Relaxed surfaces of KLiGe2O5 (P21/c)

Miller indices refer to the conventional cell with roughly a = 8.6 Å, b = 5.0 Å, c = 12.8 Å, beta = 92.0°. A slab's termination, or an adsorbate's site, needn't be the most stable one. Unless it was free, the lattice is the bulk crystal's, which may come from another functional.

A (001) slab (8 Ge, 4 K, 4 Li and 20 O atoms), relaxed in r2SCAN:
36
Lattice="4.9826 0 0 0 8.3089 0 0 0 28.0678" pbc="T T F"
K 1.098 5.381 8.262
O 1.425 8.024 8.69
Li 3.217 7.558 8.876
O 3.562 5.734 9.094
O 0.997 2.348 9.946
Ge 0.854 0.591 10.022
O 4.095 0.242 10.278
Ge 3.866 5.213 10.694
O 0.634 4.935 10.887
O 3.124 3.711 11.227
Ge 1.378 3.378 11.344
O 1.593 0.144 11.596
Ge 3.33 8.122 11.835
O 3.45 6.362 11.982
O 1.052 2.909 12.941
O 3.905 0.581 13.219
Li 0.809 1.029 13.255
K 1.353 5.821 13.91
K 3.629 3.059 14.158
Li 4.174 7.851 14.813
O 1.078 8.299 14.849
O 3.93 5.971 15.127
O 1.532 2.518 16.086
Ge 1.653 0.758 16.233
O 3.39 0.427 16.471
Ge 3.605 5.502 16.723
O 1.859 5.169 16.841
O 4.348 3.945 17.18
Ge 1.117 3.667 17.374
O 0.888 0.329 17.79
Ge 4.128 8.289 18.046
O 3.986 6.532 18.122
O 1.421 3.146 18.974
Li 1.766 1.321 19.192
O 3.557 0.856 19.378
K 3.885 3.498 19.806
